Relaxed structures: C2/c Y2GeO5(20-1) on F-43m ZnS(110)

2 cells of Y2GeO5(20-1) on 6 of ZnS(110), with [010] along [1-1-2]; the film is strained by +2.9% and −3.3% in the plane and +0.4% along its normal. The learned potential PET-MAD placed the film on the substrate, for up to three pairs of terminations. DFT then relaxed up to 6 Å on each side of the interface, with the rest of the substrate held and the rest of the film rigid, and the same atoms of each slab alone.

The interface (20 Ge, 100 O, 60 S, 40 Y and 60 Zn atoms), relaxed in r2SCAN+rVV10:
280
Lattice="3.7975 5.3705 0 -15.19 10.7409 0 0 0 50.4" pbc="T T F"
S -3.799 4.121 6.996
S -0.002 4.121 6.996
S -11.394 9.491 6.996
S -7.597 9.491 6.996
S -3.799 9.491 6.996
S -11.394 14.861 6.996
Zn -1.902 3.068 7.561
Zn 1.896 3.067 7.561
Zn -9.497 8.438 7.561
Zn -5.699 8.438 7.561
Zn -1.902 8.438 7.561
Zn -9.497 13.809 7.561
Zn -3.796 5.366 8.936
Zn 0.002 5.366 8.936
Zn -11.391 10.737 8.936
Zn -7.593 10.737 8.936
Zn -3.796 10.737 8.936
Zn -11.391 16.107 8.936
S -1.898 1.343 9.038
S -9.493 6.714 9.038
S -5.695 6.714 9.038
S -1.898 6.714 9.038
S -13.29 12.084 9.038
S -9.493 12.084 9.038
Zn -1.898 2.696 10.944
Zn 1.9 2.696 10.944
S -3.796 4.047 10.895
S 0.001 4.047 10.895
Zn -9.493 8.066 10.944
Zn -5.695 8.066 10.944
Zn -1.898 8.066 10.944
S -11.391 9.418 10.895
S -7.594 9.418 10.895
S -3.796 9.418 10.895
Zn -9.493 13.437 10.944
S -11.391 14.788 10.895
Zn 0 0 12.815
S -1.899 1.343 12.815
Zn -7.595 5.37 12.815
Zn -3.798 5.371 12.815
Zn 0 5.37 12.815
S -9.494 6.713 12.815
S -5.696 6.713 12.815
S -1.899 6.713 12.815
Zn -11.393 10.741 12.815
Zn -7.595 10.741 12.815
S -13.291 12.084 12.815
S -9.494 12.084 12.815
Zn -1.899 2.685 14.713
Zn 1.899 2.685 14.713
S -3.798 4.028 14.713
S 0 4.028 14.713
Zn -9.494 8.056 14.713
Zn -5.696 8.056 14.713
Zn -1.899 8.056 14.713
S -11.393 9.398 14.713
S -7.595 9.398 14.713
S -3.798 9.398 14.713
Zn -9.494 13.426 14.713
S -11.393 14.769 14.713
Zn 0 0 16.612
S -1.899 1.343 16.612
Zn -7.595 5.37 16.612
Zn -3.798 5.371 16.612
Zn 0 5.37 16.612
S -9.494 6.713 16.612
S -5.696 6.713 16.612
S -1.899 6.713 16.612
Zn -11.393 10.741 16.612
Zn -7.595 10.741 16.612
S -13.291 12.084 16.612
S -9.494 12.084 16.612
Zn -1.899 2.685 18.511
Zn 1.899 2.685 18.511
S -3.798 4.028 18.511
S 0 4.028 18.511
Zn -9.494 8.056 18.511
Zn -5.696 8.056 18.511
Zn -1.899 8.056 18.511
S -11.393 9.398 18.511
S -7.595 9.398 18.511
S -3.798 9.398 18.511
Zn -9.494 13.426 18.511
S -11.393 14.769 18.511
Zn 3.74 5.345 20.385
Zn -7.558 5.398 20.449
Zn -3.755 5.427 20.37
Zn -0.016 5.427 20.35
S -9.473 6.729 20.439
S -5.65 6.768 20.447
S -1.885 6.813 20.433
Zn -11.437 10.665 20.448
Zn -7.577 10.756 20.394
S -13.324 12.004 20.351
S -9.536 12.004 20.365
S -1.919 1.375 20.453
S -0.042 3.986 22.12
Zn 1.764 2.6 22.236
S -11.477 14.588 22.209
Zn -5.585 8.164 22.342
Zn -1.826 8.25 22.289
S -11.499 9.217 22.287
S -7.543 9.392 22.272
Zn -9.577 13.217 22.337
Zn -1.934 2.698 22.436
S -3.717 4.205 22.373
Zn -9.475 8.084 22.36
S -3.721 9.598 22.494
Zn -0.233 0.218 23.589
Zn -3.586 5.997 23.824
Zn 0.084 5.28 23.996
S -1.573 6.9 24.137
Zn -7.466 10.776 24.091
S -9.619 11.758 24.122
S -13.489 11.97 24.073
Zn -11.722 10.468 24.171
S 1.821 6.737 24.334
Zn -7.486 5.778 24.392
S -9.475 6.957 24.396
S -5.511 7.008 24.359
O -0.062 3.867 25.23
O -6.852 10.063 25.824
O -12.005 10.155 26.09
O -3.463 10.351 26.287
Y -1.267 8.768 26.435
O -3.04 7.581 26.525
Ge -0.861 3.643 26.704
Y -10.535 11.79 26.68
O -2.654 3.719 26.842
Y -14.134 11.258 26.776
Ge -6.566 11.545 26.848
O 2.735 4.982 26.938
Y -4.887 8.683 26.85
O -12.589 12.721 26.962
O -6.791 7.64 27.24
O -8.287 11.929 27.177
O -10.366 13.952 27.298
O -4.891 5.368 27.448
O -0.462 2.123 27.52
Ge -6.536 5.971 27.61
O -9.749 7.67 27.573
Y 1.231 6.547 27.668
Ge -12.094 14.204 27.692
Y -8.22 9.293 27.752
O -0.375 4.877 27.881
Y -11.937 8.805 27.876
Y -2.746 6.044 28.001
O -0.828 7.54 28.115
O -10.243 10.303 28.228
O -6.059 10.431 28.171
O -13.426 10.526 28.748
O -4.192 7.773 28.812
O -7.157 5.716 29.203
O -12.708 14.234 29.311
O 1.123 6.234 29.795
O -8.385 8.834 29.833
Y -9.206 6.598 29.946
Y 0.31 4.007 29.982
O -1.817 5.846 30.137
O -11.279 8.483 30.1
Y -0.64 7.688 30.365
Ge -4.229 8.377 30.423
Y -10.126 10.358 30.434
Ge -13.696 11.02 30.377
O -4.192 4.541 30.534
O 0.565 1.76 30.614
O -9.914 12.597 30.586
O -5.102 9.843 30.845
O -1.636 3.336 31.011
O -7.373 11.369 31.01
O -2.637 8.553 31.108
O -12.13 11.238 31.108
Ge -2.622 4.773 31.272
Y -6.231 5.421 31.28
Ge -8.318 12.829 31.272
Y -11.927 13.477 31.28
O -5.066 7.297 31.497
O -10.763 15.353 31.497
Y -1.424 1.068 31.619
Y -7.121 9.124 31.619
O 1.554 4.264 31.81
O -7.94 6.95 31.81
O 0.28 7.191 32.4
O -9.214 9.876 32.4
O -2.786 5.362 32.892
O -8.482 13.417 32.892
O -6.016 5.574 33.478
O -11.712 13.63 33.478
Y -4.219 7.069 33.665
Y -13.712 9.754 33.665
O 2.889 5.719 33.783
O -6.605 8.404 33.783
Y 1.492 4.016 34.005
Y -8.002 6.701 34.005
Ge -0.333 7.172 34.019
Ge -9.827 9.857 34.019
O -0.548 3.068 34.167
O -6.244 11.124 34.167
O -2.015 7.612 34.256
O -11.508 10.298 34.256
O -4.248 9.133 34.674
O -13.741 11.819 34.674
O -0.018 5.619 34.766
O -9.511 8.304 34.766
Ge -0.233 1.515 34.914
Y -2.058 4.668 34.928
Ge -5.93 9.571 34.914
Y -7.754 12.723 34.928
O -3.456 2.968 35.15
O -9.152 11.023 35.15
Y -5.84 4.3 35.266
Y -11.537 12.356 35.266
O -4.045 5.795 35.454
O -9.742 13.851 35.454
O 2.223 3.326 36.04
O -7.271 6.011 36.04
O -0.844 1.495 36.533
O -6.54 9.551 36.533
O -2.12 4.424 37.123
O -7.816 12.479 37.123
Y -2.938 2.246 37.313
Y -8.634 10.302 37.313
O -4.996 4.068 37.434
O -10.693 12.123 37.434
Ge 2.054 3.906 37.662
Y -3.833 5.944 37.654
Ge -7.44 6.591 37.662
Y -9.529 14 37.654
O -3.628 8.18 37.829
O -13.122 10.865 37.829
O 1.14 5.388 37.939
O -8.354 8.073 37.939
O -1.166 6.897 38.147
O -10.659 9.582 38.147
O -5.832 6.838 38.273
O -11.528 14.894 38.273
Y 0.079 0.993 38.495
Ge -2.049 8.369 38.542
Y -5.617 9.048 38.495
Ge -11.542 11.054 38.542
O 1.228 2.894 38.864
O -4.468 10.95 38.864
Y -0.847 4.762 38.962
Y -10.34 7.448 38.962
O -1.638 2.541 39.134
O -7.335 10.597 39.134
O -2.999 5.306 39.683
O -8.695 13.361 39.683
O -2.262 8.719 40.215
O -11.756 11.405 40.215
O 0.189 0.963 40.706
O -5.507 9.019 40.706
O -0.04 6.098 40.768
O -9.534 8.784 40.768
Y -3.754 10.436 41.103
Y -13.248 13.121 41.103
Y -1.864 2.014 41.182
Ge -3.824 5.106 41.204
O -5.473 5.777 41.202
Y -7.561 10.07 41.182
Ge -9.521 13.161 41.204
O -11.169 13.832 41.202
O -3.519 3.489 41.797
O -0.142 3.471 41.783
O -9.216 11.544 41.797
O -5.838 11.527 41.783
Y -1.641 7.67 42.173
Y -11.135 10.355 42.173
Ge 0.248 5.122 42.271
Y -5.16 7.667 42.333
Ge -9.246 7.807 42.271
Y -10.856 15.723 42.333
O 2.044 5.189 42.351
O -3.308 6.301 42.369
O -7.45 7.874 42.351
O -9.004 14.357 42.369
O -3.453 8.989 42.68
O -12.947 11.674 42.68
O -0.509 6.16 43.404
O -10.003 8.845 43.404

The strained slab of C2/c Y2GeO5(20-1) alone (20 Ge, 100 O and 40 Y atoms), relaxed in r2SCAN+rVV10:
160
Lattice="3.7975 5.3705 0 -15.19 10.7409 0 0 0 32" pbc="T T F"
O -0.086 2.514 7.084
O -5.782 10.57 7.084
O -2.81 7.755 7.781
O -12.304 10.44 7.781
O -2.621 3.53 8.138
Y -4.916 3.716 8.133
O -6.776 5.069 8.116
O -8.318 11.586 8.138
Y -10.612 11.772 8.133
O -12.472 13.125 8.117
Ge -0.823 3.571 8.213
Ge -6.519 11.627 8.213
Y -4.626 9.055 8.287
Y -14.12 11.74 8.287
O -0.425 5.229 8.668
O 2.938 5.208 8.673
O -9.919 7.915 8.668
O -6.556 7.893 8.673
O -4.594 5.619 9.239
O -10.29 13.675 9.239
Ge -6.249 6.276 9.265
Y 1.282 6.691 9.284
Y -8.212 9.376 9.283
Ge -11.945 14.331 9.265
Y -2.506 6.301 9.353
Y -12 8.986 9.353
O -0.544 2.61 9.718
O -6.241 10.665 9.718
O -0.77 7.734 9.761
O -10.264 10.42 9.761
O -3.999 8.028 10.249
O -13.493 10.713 10.249
O -7.062 6.078 10.788
O -12.758 14.133 10.788
O 1.062 6.167 11.328
O -8.432 8.852 11.328
Y 0.277 3.936 11.527
Y -9.217 6.622 11.527
O -1.803 5.777 11.583
O -11.297 8.463 11.583
Ge -4.218 8.37 11.924
Ge -13.712 11.055 11.924
Y -0.67 7.68 11.978
Y -10.163 10.365 11.978
O -4.228 4.513 12.187
O -9.924 12.569 12.187
O 0.599 1.789 12.313
O -5.097 9.845 12.313
O -1.654 3.322 12.6
O -2.639 8.556 12.638
O -12.133 11.241 12.638
O -7.35 11.378 12.6
Ge -2.624 4.776 12.802
Y -6.233 5.424 12.81
Ge -8.32 12.832 12.802
Y -11.929 13.48 12.81
O -5.069 7.3 13.027
O -10.765 15.355 13.027
Y -1.427 1.071 13.149
Y -7.123 9.127 13.149
O 1.552 4.267 13.34
O -7.942 6.952 13.34
O 0.278 7.194 13.93
O -9.216 9.879 13.93
O -2.788 5.365 14.422
O -8.484 13.42 14.422
O -6.018 5.577 15.008
O -11.714 13.633 15.008
Y -4.221 7.072 15.195
Y -13.715 9.757 15.195
O 2.887 5.722 15.314
O -6.607 8.407 15.314
Y 1.49 4.019 15.535
Y -8.004 6.704 15.535
Ge -0.335 7.175 15.549
Ge -9.829 9.86 15.549
O -0.55 3.071 15.697
O -6.246 11.127 15.697
O -2.017 7.615 15.786
O -11.511 10.3 15.786
O -4.25 9.136 16.204
O -13.744 11.822 16.204
O -0.02 5.622 16.296
O -9.514 8.307 16.296
Ge -0.236 1.518 16.444
Ge -5.932 9.574 16.444
Y -2.06 4.671 16.458
Y -7.756 12.726 16.458
O -3.458 2.971 16.68
O -9.154 11.026 16.68
Y -5.843 4.303 16.796
Y -11.539 12.359 16.796
O -4.048 5.798 16.984
O -9.744 13.854 16.984
O 2.221 3.329 17.57
O -7.273 6.014 17.57
O -0.846 1.498 18.063
O -6.542 9.554 18.063
O -2.122 4.427 18.653
O -7.818 12.482 18.653
Y -2.941 2.249 18.844
Y -8.637 10.305 18.844
O -4.999 4.07 18.965
O -10.695 12.126 18.965
Ge 2.052 3.909 19.192
Y -3.835 5.947 19.184
Ge -7.442 6.594 19.192
Y -9.531 14.003 19.184
O -3.63 8.183 19.36
O -13.124 10.868 19.36
O 1.138 5.391 19.47
O -8.356 8.076 19.47
O -1.168 6.9 19.677
O -10.662 9.585 19.677
O -5.834 6.841 19.803
O -11.53 14.896 19.803
Y 0.077 0.995 20.025
Y -5.619 9.051 20.025
Ge -2.051 8.372 20.073
Ge -11.545 11.057 20.073
O 1.226 2.897 20.394
O -4.47 10.953 20.394
Y -0.849 4.765 20.492
Y -10.343 7.45 20.492
O -1.641 2.544 20.664
O -7.337 10.6 20.664
O -3.001 5.308 21.213
O -8.697 13.364 21.213
O -2.264 8.722 21.745
O -11.758 11.407 21.745
O 0.187 0.966 22.236
O -5.51 9.022 22.236
O -0.043 6.101 22.298
O -9.536 8.787 22.298
Y -3.756 10.439 22.634
Y -13.25 13.124 22.634
Y -1.867 2.017 22.712
Ge -3.827 5.109 22.735
O -5.475 5.78 22.733
Y -7.563 10.072 22.712
Ge -9.523 13.164 22.735
O -11.171 13.835 22.733
O -3.522 3.492 23.328
O -0.145 3.474 23.314
O -9.218 11.547 23.328
O -5.841 11.53 23.314
Y -1.643 7.673 23.704
Y -11.137 10.358 23.704
Ge 0.246 5.125 23.802
Ge -9.248 7.81 23.802
O 2.042 5.191 23.881
O -3.31 6.304 23.899
Y -5.162 7.67 23.864
O -7.452 7.877 23.881
O -9.006 14.36 23.899
Y -10.859 15.726 23.864
O -3.456 8.992 24.21
O -12.949 11.677 24.21
O -0.512 6.163 24.935
O -10.005 8.848 24.935
